Relaxed structures: Pnma BaI2(100) on Pm-3m LaAlO3(100)

2 cells of BaI2(100) on 8 of LaAlO3(100), with [001] along [011]; the film is strained by +1.0% and −0.2% in the plane and −0.3% along its normal. The learned potential PET-MAD placed the film on the substrate, for up to three pairs of terminations. DFT then relaxed up to 6 Å on each side of the interface, with the rest of the substrate held and the rest of the film rigid, and the same atoms of each slab alone.

The interface (40 Al, 20 Ba, 40 I, 40 La and 120 O atoms), relaxed in r2SCAN+rVV10:
260
Lattice="7.5497 7.5497 0 -7.5497 7.5497 0 0 0 56" pbc="T T F"
Al -1.887 1.917 7.543
O 0.111 2.016 7.489
O -3.888 5.53 7.489
O 0.109 5.532 7.489
O 3.662 5.53 7.489
Al -1.887 5.633 7.543
O -1.888 7.549 7.501
O 5.662 7.549 7.501
Al -1.887 9.467 7.543
O -3.887 9.569 7.488
O 0.111 9.566 7.489
O 3.663 9.569 7.488
O 0.109 13.082 7.489
Al -1.887 13.183 7.543
O -1.886 3.774 7.59
Al -5.664 5.838 7.649
Al 1.886 5.838 7.649
Al -5.663 9.262 7.648
Al 1.887 9.262 7.648
O -1.886 11.324 7.59
O -5.662 7.55 7.779
O 1.888 7.55 7.779
O 1.887 2.134 9.393
La -3.708 3.777 9.364
La -0.067 3.776 9.364
O 1.887 5.41 9.392
O -1.889 5.715 9.386
O 5.661 5.715 9.386
La -3.701 7.551 9.37
La -0.074 7.551 9.369
La 3.849 7.551 9.37
La 7.475 7.551 9.369
O -1.889 9.38 9.385
O 5.661 9.38 9.385
O 1.887 9.683 9.393
La -3.708 11.326 9.364
La -0.067 11.325 9.364
O 1.887 12.959 9.392
O -1.888 3.774 11.243
O -5.663 7.548 11.158
O 1.886 7.548 11.158
O -1.889 11.323 11.243
O -0.007 1.874 11.274
Al 1.888 1.913 11.276
Al 1.888 5.634 11.276
O -3.768 5.678 11.273
Al -1.887 5.668 11.294
O -0.007 5.672 11.273
O 3.781 5.678 11.273
Al 5.662 5.668 11.294
O -1.883 7.549 11.303
O 5.666 7.549 11.303
O -3.768 9.418 11.274
Al -1.887 9.429 11.294
O -0.007 9.423 11.274
O 3.782 9.418 11.274
Al 5.662 9.429 11.294
Al 1.888 9.463 11.276
O -0.007 13.222 11.273
Al 1.888 13.184 11.276
O 1.892 3.774 11.409
O 1.892 11.323 11.409
La 0 0 13.156
O -1.887 1.887 13.156
O 1.887 1.887 13.156
La -3.775 3.775 13.156
La 0 3.775 13.156
La 3.775 3.775 13.156
O -5.662 5.662 13.156
O -1.887 5.662 13.156
O 1.887 5.662 13.156
O 5.662 5.662 13.156
La -3.775 7.55 13.156
La 0 7.55 13.156
La 3.775 7.55 13.156
O -1.887 9.437 13.156
O 1.887 9.437 13.156
La 0 11.325 13.156
Al -1.887 1.887 15.044
O 0 1.887 15.044
Al 1.887 1.887 15.044
O -1.887 3.775 15.044
O 1.887 3.775 15.044
Al -5.662 5.662 15.044
O -3.775 5.662 15.044
Al -1.887 5.662 15.044
O 0 5.662 15.044
Al 1.887 5.662 15.044
O 3.775 5.662 15.044
Al 5.662 5.662 15.044
O -5.662 7.55 15.044
O -1.887 7.55 15.044
O 1.887 7.55 15.044
O 5.662 7.55 15.044
O -3.775 9.437 15.044
Al -1.887 9.437 15.044
O 0 9.437 15.044
Al 1.887 9.437 15.044
O 3.775 9.437 15.044
O -1.887 11.325 15.044
O 1.887 11.325 15.044
O 0 13.212 15.044
La 0 0 16.931
O -1.887 1.887 16.931
O 1.887 1.887 16.931
La -3.775 3.775 16.931
La 0 3.775 16.931
La 3.775 3.775 16.931
O -5.662 5.662 16.931
O -1.887 5.662 16.931
O 1.887 5.662 16.931
O 5.662 5.662 16.931
La -3.775 7.55 16.931
La 0 7.55 16.931
La 3.775 7.55 16.931
O -1.887 9.437 16.931
O 1.887 9.437 16.931
La 0 11.325 16.931
Al -1.887 1.887 18.819
O 0 1.887 18.819
Al 1.887 1.887 18.819
O -1.887 3.775 18.819
O 1.887 3.775 18.819
Al -5.662 5.662 18.819
O -3.775 5.662 18.819
Al -1.887 5.662 18.819
O 0 5.662 18.819
Al 1.887 5.662 18.819
O 3.775 5.662 18.819
Al 5.662 5.662 18.819
O -5.662 7.55 18.819
O -1.887 7.55 18.819
O 1.887 7.55 18.819
O 5.662 7.55 18.819
O -3.775 9.437 18.819
Al -1.887 9.437 18.819
O 0 9.437 18.819
Al 1.887 9.437 18.819
O 3.775 9.437 18.819
O -1.887 11.325 18.819
O 1.887 11.325 18.819
O 0 13.212 18.819
O -1.874 1.872 20.717
O 1.878 1.964 20.724
La -0.014 3.772 20.72
O 1.888 5.568 20.713
O -1.884 5.667 20.71
La -3.758 7.549 20.696
La 7.534 7.545 20.67
La -0.016 7.556 20.663
La 3.797 7.551 20.69
O -1.873 9.442 20.716
O 1.89 9.543 20.723
La -3.773 11.324 20.716
La -0.023 11.327 20.739
La 3.773 11.324 20.706
O 1.886 13.119 20.732
O -1.864 13.224 20.723
O 1.748 7.56 22.403
O -5.814 7.535 22.462
O -1.735 7.548 22.548
Al -1.863 1.917 22.646
O 0.007 2.043 22.646
O -2.043 3.778 22.553
O 0.013 5.513 22.626
Al -1.862 5.646 22.619
Al 1.906 5.679 22.587
O -3.774 5.825 22.617
O 3.787 5.858 22.568
O 5.843 7.559 22.605
O -3.78 9.256 22.576
O 3.793 9.257 22.603
Al -5.655 9.429 22.609
Al 1.903 9.428 22.602
Al -1.873 9.467 22.645
O -2.084 11.326 22.587
Al 1.889 13.205 22.628
O 0.004 9.598 22.656
O 0.002 13.053 22.666
Al -1.869 13.181 22.661
O 2.092 3.778 22.794
O 2.102 11.319 22.821
La -7.533 7.547 24.323
La 0.001 7.538 24.313
O 1.867 5.929 24.442
La 3.742 7.534 24.376
La -3.791 7.575 24.375
O -1.921 5.731 24.535
O -5.728 5.862 24.539
O -5.719 9.191 24.483
O 1.844 9.185 24.473
O -1.997 9.318 24.546
La -3.477 3.834 24.589
O 5.544 5.765 24.576
O 5.612 9.422 24.597
La -3.56 11.325 24.636
La 0.482 3.801 24.701
La 0.63 11.258 24.821
O 2.237 3.84 26.185
O 2.49 11.187 26.305
I 1.131 7.501 27.461
I -1.675 11.142 27.469
I -1.293 4.293 27.729
I -4.795 7.96 27.67
Ba 3.31 10.189 28.341
Ba 2.277 4.112 28.536
I 4.604 6.986 29.159
Ba -1.692 7.872 29.349
Ba 0.31 13.682 29.352
I 0.612 10.319 30.265
I 0.234 1.83 30.947
I -3.911 5.707 31.053
I 0.6 6.296 31.564
I -3.207 10.246 31.57
I 3.567 9.379 32.617
I -0.208 13.154 32.617
Ba -1.634 4.178 33.546
Ba -5.409 7.953 33.546
Ba 4.027 6.068 33.585
Ba 0.252 9.843 33.585
I 1.679 3.715 34.511
I -2.096 7.489 34.511
I 6.202 8.241 35.544
I 2.427 12.016 35.544
I 1.771 7.583 36.014
I -2.004 11.358 36.014
I -1.258 4.558 37.052
I -5.033 8.332 37.052
Ba 2.055 4.094 38.018
Ba -1.72 7.869 38.018
Ba 3.945 9.753 37.977
Ba 0.17 13.528 37.977
I 4.406 6.445 38.944
I 0.631 10.22 38.944
I -0.115 1.92 39.983
I -3.89 5.695 39.983
I 0.534 6.351 40.452
I -3.24 10.126 40.452
I 3.567 9.379 41.484
I -0.208 13.154 41.484
Ba -1.634 4.178 42.412
Ba -5.409 7.953 42.412
Ba 4.027 6.068 42.451
Ba 0.252 9.843 42.451
I 1.679 3.715 43.378
I -2.096 7.489 43.378
I 6.138 8.183 44.47
I 2.363 11.958 44.47
I 1.768 7.578 45.029
I -2.007 11.353 45.029
I -1.206 4.61 45.916
I -4.981 8.385 45.916
Ba 2.06 4.103 46.753
Ba -1.715 7.878 46.753
Ba 3.976 9.788 47.063
Ba 0.202 13.562 47.063
I 4.294 6.336 48.244
I 0.519 10.111 48.244
I -0.301 1.737 48.55
I -4.075 5.511 48.55

The strained slab of Pnma BaI2(100) alone (20 Ba and 40 I atoms), relaxed in r2SCAN+rVV10:
60
Lattice="7.5497 7.5497 0 -7.5497 7.5497 0 0 0 34.56" pbc="T T F"
I 1.622 7.491 6.738
I -2.156 11.264 6.736
I -1.36 4.513 7.097
I -5.136 8.286 7.089
Ba 2.11 4.202 8.213
Ba -1.666 7.98 8.213
Ba 3.951 9.82 8.515
Ba 0.185 13.604 8.52
I 4.476 6.566 9.373
I 0.7 10.345 9.373
I -0.104 1.986 10.286
I -3.883 5.766 10.286
I 0.515 6.385 10.838
I -3.26 10.159 10.838
I 3.581 9.448 11.905
I -0.194 13.223 11.905
Ba -1.62 4.247 12.834
Ba -5.395 8.022 12.834
Ba 4.04 6.137 12.873
Ba 0.265 9.912 12.873
I 1.693 3.784 13.799
I -2.082 7.558 13.799
I 6.215 8.31 14.832
I 2.441 12.085 14.832
I 1.784 7.652 15.303
I -1.991 11.427 15.303
I -1.245 4.627 16.34
I -5.02 8.402 16.34
Ba 2.069 4.163 17.306
Ba -1.706 7.938 17.306
Ba 3.958 9.822 17.265
Ba 0.183 13.597 17.265
I 4.42 6.514 18.232
I 0.645 10.289 18.232
I -0.102 1.989 19.271
I -3.877 5.764 19.271
I 0.548 6.42 19.741
I -3.227 10.195 19.741
I 3.581 9.448 20.772
I -0.194 13.223 20.772
Ba -1.62 4.247 21.7
Ba 4.04 6.137 21.74
Ba -5.395 8.022 21.7
Ba 0.265 9.912 21.74
I 1.693 3.784 22.666
I -2.082 7.558 22.666
I 6.151 8.252 23.759
I 2.377 12.027 23.759
I 1.782 7.647 24.317
I -1.993 11.422 24.317
I -1.193 4.679 25.204
I -4.968 8.454 25.204
Ba 2.073 4.172 26.041
Ba -1.701 7.947 26.041
Ba 3.99 9.857 26.351
Ba 0.215 13.632 26.351
I 4.307 6.405 27.532
I 0.533 10.18 27.532
I -0.287 1.806 27.838
I -4.062 5.58 27.838

The interface (40 Al, 20 Ba, 40 I, 40 La and 120 O atoms), relaxed in r2SCAN+rVV10:
260
Lattice="7.5497 7.5497 0 -7.5497 7.5497 0 0 0 56" pbc="T T F"
O 0.111 2.016 7.219
O -3.888 5.53 7.219
O 0.109 5.532 7.219
O 3.662 5.53 7.219
O -1.888 7.549 7.231
O 5.662 7.549 7.231
O -3.887 9.569 7.218
O 0.111 9.566 7.219
O 3.663 9.569 7.218
O 0.109 13.082 7.219
Al -1.887 1.917 7.273
O -1.886 3.774 7.32
Al -1.887 5.633 7.273
Al -1.887 9.467 7.273
O -1.886 11.324 7.32
Al -1.887 13.183 7.273
Al -5.664 5.838 7.379
Al 1.886 5.838 7.379
Al -5.663 9.262 7.379
Al 1.887 9.262 7.379
O -5.662 7.55 7.509
O 1.888 7.55 7.509
O 1.887 2.134 9.123
La -3.708 3.777 9.094
La -0.067 3.776 9.094
O 1.887 5.41 9.122
O -1.889 5.715 9.116
O 5.661 5.715 9.116
La -3.701 7.551 9.1
La -0.074 7.551 9.099
La 3.849 7.551 9.1
La 7.475 7.551 9.099
O -1.889 9.38 9.115
O 5.661 9.38 9.115
O 1.887 9.683 9.123
La -3.708 11.326 9.094
La -0.067 11.325 9.094
O 1.887 12.959 9.122
O -5.663 7.548 10.888
O 1.886 7.548 10.888
O -0.007 1.874 11.004
Al 1.888 1.913 11.006
O -1.888 3.774 10.973
Al 1.888 5.634 11.006
O -3.768 5.678 11.003
Al -1.887 5.668 11.024
O -0.007 5.672 11.003
O 3.781 5.678 11.003
Al 5.662 5.668 11.024
O -1.883 7.549 11.033
O 5.666 7.549 11.033
O -3.768 9.418 11.004
Al -1.887 9.429 11.024
O -0.007 9.423 11.004
O 3.782 9.418 11.004
Al 5.662 9.429 11.024
Al 1.888 9.463 11.006
O -1.889 11.323 10.973
O -0.007 13.222 11.003
Al 1.888 13.184 11.006
O 1.892 3.774 11.139
O 1.892 11.323 11.139
La 0 0 12.886
O -1.887 1.887 12.886
O 1.887 1.887 12.886
La -3.775 3.775 12.886
La 0 3.775 12.886
La 3.775 3.775 12.886
O -5.662 5.662 12.886
O -1.887 5.662 12.886
O 1.887 5.662 12.886
O 5.662 5.662 12.886
La -3.775 7.55 12.886
La 0 7.55 12.886
La 3.775 7.55 12.886
O -1.887 9.437 12.886
O 1.887 9.437 12.886
La 0 11.325 12.886
Al -1.887 1.887 14.774
O 0 1.887 14.774
Al 1.887 1.887 14.774
O -1.887 3.775 14.774
O 1.887 3.775 14.774
Al -5.662 5.662 14.774
O -3.775 5.662 14.774
Al -1.887 5.662 14.774
O 0 5.662 14.774
Al 1.887 5.662 14.774
O 3.775 5.662 14.774
Al 5.662 5.662 14.774
O -5.662 7.55 14.774
O -1.887 7.55 14.774
O 1.887 7.55 14.774
O 5.662 7.55 14.774
O -3.775 9.437 14.774
Al -1.887 9.437 14.774
O 0 9.437 14.774
Al 1.887 9.437 14.774
O 3.775 9.437 14.774
O -1.887 11.325 14.774
O 1.887 11.325 14.774
O 0 13.212 14.774
La 0 0 16.661
O -1.887 1.887 16.661
O 1.887 1.887 16.661
La -3.775 3.775 16.661
La 0 3.775 16.661
La 3.775 3.775 16.661
O -5.662 5.662 16.661
O -1.887 5.662 16.661
O 1.887 5.662 16.661
O 5.662 5.662 16.661
La -3.775 7.55 16.661
La 0 7.55 16.661
La 3.775 7.55 16.661
O -1.887 9.437 16.661
O 1.887 9.437 16.661
La 0 11.325 16.661
Al -1.887 1.887 18.549
O 0 1.887 18.549
Al 1.887 1.887 18.549
O -1.887 3.775 18.549
O 1.887 3.775 18.549
Al -5.662 5.662 18.549
O -3.775 5.662 18.549
Al -1.887 5.662 18.549
O 0 5.662 18.549
Al 1.887 5.662 18.549
O 3.775 5.662 18.549
Al 5.662 5.662 18.549
O -5.662 7.55 18.549
O -1.887 7.55 18.549
O 1.887 7.55 18.549
O 5.662 7.55 18.549
O -3.775 9.437 18.549
Al -1.887 9.437 18.549
O 0 9.437 18.549
Al 1.887 9.437 18.549
O 3.775 9.437 18.549
O -1.887 11.325 18.549
O 1.887 11.325 18.549
O 0 13.212 18.549
La -0.015 3.777 20.44
La 3.772 3.776 20.445
O -1.864 5.69 20.447
La -3.759 7.55 20.424
La 7.526 7.547 20.404
La -0.026 7.553 20.393
La 3.796 7.55 20.423
La 3.772 11.323 20.442
O 1.891 1.987 20.456
O 1.884 5.545 20.454
O 5.68 5.687 20.455
O -1.87 9.422 20.453
O 5.684 9.406 20.45
O 1.887 9.546 20.454
La -0.022 11.323 20.457
O 1.885 13.114 20.454
O 1.728 7.552 22.097
O -5.85 7.543 22.159
O -2.072 3.784 22.258
Al -5.66 5.66 22.336
Al 1.912 5.685 22.34
O -3.774 5.856 22.321
O 3.787 5.866 22.309
O -1.717 7.549 22.335
O -3.782 9.226 22.316
O 3.805 9.247 22.332
Al -5.65 9.419 22.344
Al 1.909 9.42 22.332
O -2.111 11.318 22.3
Al -1.848 1.933 22.383
O 0.026 2.091 22.368
O 0.02 5.475 22.4
Al -1.87 5.632 22.371
O 5.87 7.56 22.377
Al -1.887 9.469 22.39
O -0.003 9.622 22.406
O 0 13.008 22.38
Al -1.871 13.171 22.395
O 2.112 11.312 22.54
O 2.113 3.782 22.58
La -7.508 7.522 24.098
La -3.79 7.537 24.118
La 0.033 7.544 24.054
La 3.766 7.56 24.115
O -5.72 5.89 24.193
O 1.881 5.997 24.215
O 1.863 9.141 24.182
O -5.71 9.162 24.225
O -1.86 1.968 24.301
La -3.574 3.786 24.345
O -1.95 5.663 24.281
O 5.586 5.675 24.299
O -2.015 9.407 24.313
La 0.371 3.754 24.37
La -3.61 11.329 24.368
La 0.453 11.28 24.438
O 2.131 3.889 25.914
O 2.241 11.23 25.891
I -5.268 6.97 27.274
I 0.351 8.048 27.267
I 4.306 7.943 27.431
I -1.487 11.574 27.507
I -1.743 4.664 27.911
Ba 2.065 5.03 27.974
Ba 2.419 10.947 28.218
Ba -2.537 8.36 29.029
Ba 6.954 7.229 29.406
I 1.761 2.177 29.875
I 4.661 5.168 31.032
I 0.761 8.991 30.981
I 1.826 13.224 31.351
I 5.371 9.565 31.48
I 0.751 4.968 32.431
I -3.024 8.742 32.431
Ba 1.21 1.657 33.398
Ba -2.564 5.432 33.398
Ba 3.1 7.316 33.359
Ba -0.675 11.091 33.359
I 6.413 6.853 34.325
I 2.638 10.628 34.325
I 3.386 3.83 35.357
I -0.389 7.604 35.357
I -1.045 3.172 35.828
I -4.82 6.947 35.828
I 3.475 7.696 36.866
I -0.3 11.471 36.866
Ba 1.128 5.342 37.79
Ba 6.789 7.232 37.832
Ba -2.646 9.117 37.79
Ba 3.014 11.007 37.832
I 1.59 2.034 38.757
I -2.185 5.809 38.757
I 4.618 5.058 39.797
I 0.844 8.833 39.797
I 5.268 9.489 40.266
I 1.493 13.264 40.266
I 0.751 4.968 41.297
I -3.024 8.742 41.297
Ba 3.1 7.316 42.225
Ba -0.675 11.091 42.225
Ba 1.21 1.657 42.265
Ba -2.564 5.432 42.265
I 6.413 6.853 43.191
I 2.638 10.628 43.191
I 3.414 3.854 44.065
I -0.361 7.629 44.065
I -1.07 3.151 44.659
I -4.845 6.925 44.659
I 3.442 7.663 45.907
I -0.333 11.438 45.907
Ba 1.053 5.265 46.333
Ba -2.722 9.04 46.333
Ba 7.074 7.523 46.772
Ba 3.299 11.298 46.772
I 2 2.439 47.927
I -1.775 6.214 47.927
I 5.412 9.639 48.827
I 1.637 13.413 48.827

The strained slab of Pnma BaI2(100) alone (20 Ba and 40 I atoms), relaxed in r2SCAN+rVV10:
60
Lattice="7.5497 7.5497 0 -7.5497 7.5497 0 0 0 35.84" pbc="T T F"
I -0.282 7.272 6.866
I -5.072 6.493 7.436
I 3.939 7.943 7.811
I -0.562 11.325 8.088
Ba -2.621 8.575 8.954
Ba 2.8 11.003 9.095
Ba 1.504 5.769 9.245
Ba 6.988 7.062 9.226
I 1.648 2.281 9.623
I -2.002 5.388 10.022
I 4.66 5.114 11.124
I 0.957 8.754 11.099
I 5.442 9.339 11.62
I 1.629 13.262 11.66
I 0.847 4.899 12.579
I -2.928 8.674 12.579
Ba 1.306 1.589 13.547
Ba -2.469 5.364 13.547
Ba 3.196 7.248 13.508
Ba -0.579 11.023 13.508
I 6.508 6.785 14.473
I 2.734 10.559 14.473
I 3.481 3.761 15.506
I -0.293 7.536 15.506
I -0.95 3.104 15.977
I -4.724 6.878 15.977
I 3.571 7.628 17.014
I -0.204 11.403 17.014
Ba 1.224 5.274 17.939
Ba -2.551 9.048 17.939
Ba 6.885 7.164 17.98
Ba 3.11 10.939 17.98
I 1.686 1.966 18.906
I -2.089 5.74 18.906
I 4.714 4.99 19.945
I 0.939 8.765 19.945
I 5.364 9.421 20.415
I 1.589 13.196 20.415
I 0.847 4.899 21.446
I -2.928 8.674 21.446
Ba 1.306 1.589 22.414
Ba -2.469 5.364 22.414
Ba 3.196 7.248 22.374
Ba -0.579 11.023 22.374
I 6.508 6.785 23.34
I 2.734 10.559 23.34
I 3.51 3.786 24.214
I -0.265 7.561 24.214
I -0.974 3.082 24.808
I -4.749 6.857 24.808
I 3.537 7.595 26.056
I -0.237 11.369 26.056
Ba 1.149 5.197 26.481
Ba -2.626 8.972 26.481
Ba 7.169 7.455 26.921
Ba 3.394 11.23 26.921
I 2.096 2.371 28.076
I -1.679 6.146 28.076
I 5.508 9.57 28.976
I 1.733 13.345 28.976

The interface (40 Al, 20 Ba, 40 I, 40 La and 120 O atoms), relaxed in r2SCAN+rVV10:
260
Lattice="7.5497 7.5497 0 -7.5497 7.5497 0 0 0 56" pbc="T T F"
O -1.615 1.886 6.844
O -1.614 5.662 6.844
O -1.615 9.436 6.844
O -1.614 13.211 6.844
La -0.337 3.775 7.054
La -0.336 7.55 7.054
La 7.214 7.55 7.054
La -0.337 11.325 7.054
O 1.813 3.774 8.537
O -5.739 7.55 8.535
O 1.81 7.55 8.535
O 1.813 11.323 8.537
O 0.097 1.887 8.69
Al -2.045 5.664 8.687
O 0.097 5.66 8.689
Al 5.505 5.664 8.687
Al -2.044 9.438 8.687
O 0.097 9.437 8.69
Al 5.506 9.438 8.687
O 0.097 13.209 8.689
O -1.833 3.775 8.827
O -1.831 7.55 8.828
O 5.719 7.55 8.828
O -1.833 11.325 8.827
Al -5.607 5.662 8.873
O -3.816 5.665 8.927
Al 1.943 5.662 8.873
O 3.733 5.665 8.927
Al -5.606 9.437 8.873
O -3.816 9.438 8.929
Al 1.943 9.437 8.873
O 3.734 9.438 8.929
O -1.842 1.887 10.64
La -3.738 3.779 10.617
O -1.843 5.66 10.64
La -3.74 7.552 10.618
La 3.81 7.552 10.618
O -1.842 9.437 10.64
La -3.738 11.328 10.617
O -1.843 13.21 10.64
O 1.842 1.884 10.674
La -0.037 3.778 10.652
O 1.843 5.661 10.674
La -0.035 7.554 10.652
La 7.515 7.554 10.652
O 1.842 9.433 10.674
La -0.037 11.328 10.652
O 1.843 13.211 10.674
Al -1.887 1.887 12.538
O 0 1.887 12.538
Al 1.887 1.887 12.538
O -1.887 3.775 12.538
O 1.887 3.775 12.538
Al -5.662 5.662 12.538
O -3.775 5.662 12.538
Al -1.887 5.662 12.538
O 0 5.662 12.538
Al 1.887 5.662 12.538
O 3.775 5.662 12.538
Al 5.662 5.662 12.538
O -5.662 7.55 12.538
O -1.887 7.55 12.538
O 1.887 7.55 12.538
O 5.662 7.55 12.538
O -3.775 9.437 12.538
Al -1.887 9.437 12.538
O 0 9.437 12.538
Al 1.887 9.437 12.538
O 3.775 9.437 12.538
O -1.887 11.325 12.538
O 1.887 11.325 12.538
O 0 13.212 12.538
La 0 0 14.426
O -1.887 1.887 14.426
O 1.887 1.887 14.426
La -3.775 3.775 14.426
La 0 3.775 14.426
La 3.775 3.775 14.426
O -5.662 5.662 14.426
O -1.887 5.662 14.426
O 1.887 5.662 14.426
O 5.662 5.662 14.426
La -3.775 7.55 14.426
La 0 7.55 14.426
La 3.775 7.55 14.426
O -1.887 9.437 14.426
O 1.887 9.437 14.426
La 0 11.325 14.426
Al -1.887 1.887 16.313
O 0 1.887 16.313
Al 1.887 1.887 16.313
O -1.887 3.775 16.313
O 1.887 3.775 16.313
Al -5.662 5.662 16.313
O -3.775 5.662 16.313
Al -1.887 5.662 16.313
O 0 5.662 16.313
Al 1.887 5.662 16.313
O 3.775 5.662 16.313
Al 5.662 5.662 16.313
O -5.662 7.55 16.313
O -1.887 7.55 16.313
O 1.887 7.55 16.313
O 5.662 7.55 16.313
O -3.775 9.437 16.313
Al -1.887 9.437 16.313
O 0 9.437 16.313
Al 1.887 9.437 16.313
O 3.775 9.437 16.313
O -1.887 11.325 16.313
O 1.887 11.325 16.313
O 0 13.212 16.313
La 0 0 18.201
O -1.887 1.887 18.201
O 1.887 1.887 18.201
La -3.775 3.775 18.201
La 0 3.775 18.201
La 3.775 3.775 18.201
O -5.662 5.662 18.201
O -1.887 5.662 18.201
O 1.887 5.662 18.201
O 5.662 5.662 18.201
La -3.775 7.55 18.201
La 0 7.55 18.201
La 3.775 7.55 18.201
O -1.887 9.437 18.201
O 1.887 9.437 18.201
La 0 11.325 18.201
O -1.762 7.545 20.025
Al -1.889 1.896 20.078
Al 1.887 1.902 20.102
O 0.001 2.015 20.125
O -1.999 3.793 20.124
O 2.002 3.776 20.085
O 0.013 5.559 20.126
Al 1.899 5.644 20.092
Al -1.887 5.676 20.082
Al 5.655 5.657 20.085
O -3.78 5.78 20.089
O 3.768 5.78 20.051
O -5.778 7.551 20.133
O 1.787 7.55 20.127
O 5.777 7.555 20.056
O -3.777 9.314 20.086
O 3.765 9.328 20.058
Al -1.89 9.422 20.086
O 0.008 9.54 20.113
Al 1.89 9.454 20.088
O -2.001 11.309 20.148
O 2.003 11.325 20.076
O -0.005 13.089 20.123
Al 1.88 13.202 20.099
La 3.763 7.559 21.909
O 5.563 9.404 21.939
La -3.805 3.804 22.01
La 0.023 3.783 22.042
O -5.617 5.617 22.007
O 1.961 5.634 22.022
O 5.553 5.742 21.952
O -1.918 5.78 21.978
La -7.545 7.545 22.016
La -3.838 7.547 21.968
La 0.032 7.555 21.951
O -1.907 9.273 21.978
O -5.6 9.482 22.011
O 1.934 9.469 22.015
La 0.031 11.319 22.047
La -3.792 11.299 22.06
O -0.059 1.84 23.675
Al -1.842 1.926 23.726
Al -1.83 13.166 23.743
O -0.051 13.277 23.711
Al -1.87 5.664 23.783
O -0.048 5.838 23.834
O -5.569 7.548 23.766
O 2.058 7.546 23.784
Al -1.861 9.444 23.777
O -1.79 11.295 23.76
Al 1.725 1.887 23.924
O -1.86 3.801 23.889
O 1.846 3.809 23.862
Al 1.781 5.678 23.919
O -0.03 9.258 23.869
Al 1.812 9.427 23.93
O 1.872 11.302 23.857
O -3.706 5.597 23.976
O 5.52 7.559 24.014
O -3.683 9.541 24.005
O 3.885 9.53 24.043
Al 1.728 13.215 23.952
O 3.921 5.529 24.139
O -2.043 7.55 24.294
La 3.706 7.529 25.553
La -4.151 7.564 25.648
O -5.54 9.417 25.736
La 3.329 11.35 25.713
O -5.476 5.651 25.796
O 2.008 5.82 25.81
O 2.101 9.305 25.838
La 3.116 3.779 25.864
Ba 0.102 7.569 25.989
I -2.016 5.401 27.717
I -2.111 9.729 27.682
I 5.249 6.442 28.396
I 1.452 2.041 29.01
Ba -3.603 7.562 30.2
Ba -1.692 1.829 30.345
Ba -0.464 11.419 30.256
I 2.986 11.578 30.288
I -0.228 7.962 30.744
I -3.444 10.938 31.997
I 0.311 14.564 32.006
I 3.575 8.011 32.596
I -0.575 4.066 32.661
I -3.311 6.997 33.515
I 0.464 10.772 33.515
Ba -5.659 9.346 34.444
Ba -1.885 13.121 34.444
Ba 0.005 7.462 34.483
Ba 3.78 11.236 34.483
I 2.352 5.108 35.409
I 6.127 8.883 35.409
I -2.17 9.634 36.442
I 1.604 13.409 36.442
I -1.514 5.202 36.913
I 2.261 8.976 36.913
I 1.515 2.176 37.951
I 5.29 5.951 37.951
Ba 1.976 5.487 38.917
Ba -3.688 7.372 38.875
Ba 5.751 9.262 38.917
Ba 0.087 11.146 38.875
I -0.375 7.838 39.842
I 3.4 11.613 39.842
I -3.403 10.863 40.882
I 0.372 14.638 40.882
I -0.278 3.97 41.351
I 3.497 7.745 41.351
I -3.311 6.997 42.382
I 0.464 10.772 42.382
Ba 0.005 7.462 43.35
Ba -5.659 9.346 43.31
Ba 3.78 11.236 43.35
Ba -1.885 13.121 43.31
I 2.352 5.108 44.276
I 6.127 8.883 44.276
I -2.106 9.576 45.369
I 1.668 13.351 45.369
I -1.512 5.196 45.927
I 2.263 8.971 45.927
I 1.463 2.228 46.814
I 5.238 6.003 46.814
Ba 1.971 5.496 47.651
Ba 5.746 9.271 47.651
Ba -3.72 7.406 47.961
Ba 0.055 11.181 47.961
I -0.262 7.73 49.143
I 3.512 11.504 49.143
I -3.218 10.68 49.448
I 0.557 14.454 49.448
